Relaxed structures: Im-3m Ta(110) on I4/mcm Ba3TiS5(001)

9 cells of Ta(110) on 1 of Ba3TiS5(001), with [1-1-1] along [100]; the film is strained by +4.5% and −1.5% in the plane and −1.6% along its normal. The learned potential PET-MAD placed the film on the substrate, for up to three pairs of terminations. DFT then relaxed up to 6 Å on each side of the interface, with the rest of the substrate held and the rest of the film rigid, and the same atoms of each slab alone.

The interface (Ba18S30Ta45Ti6), relaxed in r2SCAN+rVV10:
99
Lattice="8.4275 0 0 0 8.4275 0 0 0 48" pbc="T T F"
S 3.976 4.101 7.432
Ba 3.47 6.873 7.708
Ba 1.348 3.05 7.82
S 2.66 0.915 9.572
S 1.265 5.568 9.613
S 7.304 2.8 9.759
S 5.559 7.115 9.823
Ti 0.041 4.239 11
Ba 4.325 4.189 11.023
Ti 4.16 8.4 11.006
Ba 8.389 0.002 11.312
S 5.363 1.309 12.364
S 1.359 3.022 12.366
S 7.19 5.414 12.435
S 2.994 7.146 12.446
S 0 0 14.5
Ba 2.854 1.36 14.5
Ba 7.067 2.854 14.5
S 4.214 4.214 14.5
Ba 1.36 5.574 14.5
Ba 5.574 7.067 14.5
S 5.47 1.257 16.608
S 1.257 2.957 16.608
S 7.171 5.47 16.608
S 2.957 7.171 16.608
Ba 0 0 17.967
Ti 4.214 0 17.967
Ti 0 4.214 17.967
Ba 4.214 4.214 17.967
S 2.957 1.257 19.326
S 7.171 2.957 19.326
S 1.257 5.47 19.326
S 5.47 7.171 19.326
S 0 0 21.434
Ba 5.574 1.36 21.434
Ba 1.36 2.854 21.434
S 4.214 4.214 21.434
Ba 7.067 5.574 21.434
Ba 2.854 7.067 21.434
S 2.947 1.236 23.498
S 7.273 2.968 23.53
S 1.292 5.461 23.515
S 5.385 7.149 23.537
Ba 4.287 4.18 24.639
Ba 8.384 8.392 24.647
Ti 4.159 0.005 24.948
Ti 0.088 4.222 24.962
S 5.497 1.369 26.089
S 7.235 5.587 26.162
S 1.534 3.115 26.34
S 2.729 7.367 26.369
Ba 3.36 1.373 28.302
Ba 1.039 5.49 28.332
S 3.918 4.33 29.843
Ta 6.917 0.122 31.541
Ta 5.085 2.937 31.546
Ta 2.223 3.102 31.548
Ta 5.939 5.77 31.5
Ta 3.096 5.959 31.549
Ta 1.315 0.274 31.586
Ta 7.867 2.974 31.574
Ta 4.122 0.238 31.659
Ta 0.313 5.825 31.692
Ta 0.352 1.618 33.805
Ta 3.152 1.636 33.817
Ta 5.992 1.586 33.818
Ta 1.285 4.421 33.825
Ta 4.1 4.43 33.79
Ta 6.898 4.412 33.778
Ta 5.049 7.207 33.807
Ta 7.829 7.236 33.816
Ta 2.212 7.259 33.837
Ta 1.289 0.209 36.091
Ta 4.099 0.209 36.091
Ta 6.908 0.209 36.091
Ta 2.226 3.018 36.091
Ta 5.035 3.018 36.091
Ta 7.844 3.018 36.091
Ta 0.353 5.827 36.091
Ta 3.162 5.827 36.091
Ta 5.971 5.827 36.091
Ta 0.354 1.614 38.424
Ta 3.163 1.614 38.424
Ta 5.972 1.614 38.424
Ta 1.29 4.423 38.424
Ta 4.1 4.423 38.424
Ta 6.909 4.423 38.424
Ta 2.227 7.233 38.424
Ta 5.036 7.233 38.424
Ta 7.845 7.233 38.424
Ta 1.293 0.211 40.586
Ta 4.102 0.211 40.586
Ta 6.911 0.211 40.586
Ta 2.229 3.021 40.586
Ta 5.038 3.021 40.586
Ta 7.847 3.021 40.586
Ta 0.356 5.83 40.586
Ta 3.165 5.83 40.586
Ta 5.974 5.83 40.586

The strained slab of Im-3m Ta(110) alone (Ta45), relaxed in r2SCAN+rVV10:
45
Lattice="8.4275 0 0 0 8.4275 0 0 0 22.4" pbc="T T F"
Ta 1.323 0.187 6.702
Ta 4.132 0.188 6.702
Ta 6.941 0.188 6.702
Ta 2.259 2.995 6.702
Ta 5.068 2.998 6.702
Ta 7.878 2.997 6.702
Ta 0.387 5.806 6.702
Ta 3.196 5.805 6.702
Ta 6.005 5.807 6.702
Ta 0.386 1.592 8.905
Ta 3.195 1.592 8.906
Ta 6.005 1.592 8.905
Ta 1.323 4.401 8.905
Ta 4.132 4.401 8.906
Ta 6.941 4.401 8.906
Ta 2.259 7.21 8.905
Ta 5.068 7.21 8.905
Ta 7.877 7.21 8.905
Ta 1.322 0.187 11.2
Ta 4.131 0.187 11.2
Ta 6.941 0.187 11.2
Ta 2.259 2.996 11.2
Ta 5.068 2.996 11.2
Ta 7.877 2.996 11.2
Ta 0.386 5.806 11.2
Ta 3.195 5.806 11.2
Ta 6.004 5.806 11.2
Ta 0.387 1.593 13.533
Ta 3.196 1.593 13.533
Ta 6.005 1.593 13.533
Ta 1.323 4.402 13.533
Ta 4.132 4.402 13.533
Ta 6.942 4.402 13.533
Ta 2.26 7.211 13.533
Ta 5.069 7.211 13.533
Ta 7.878 7.211 13.533
Ta 1.325 0.19 15.695
Ta 4.135 0.19 15.695
Ta 6.944 0.19 15.695
Ta 2.262 2.999 15.695
Ta 5.071 2.999 15.695
Ta 7.88 2.999 15.695
Ta 0.389 5.808 15.695
Ta 3.198 5.808 15.695
Ta 6.007 5.808 15.695
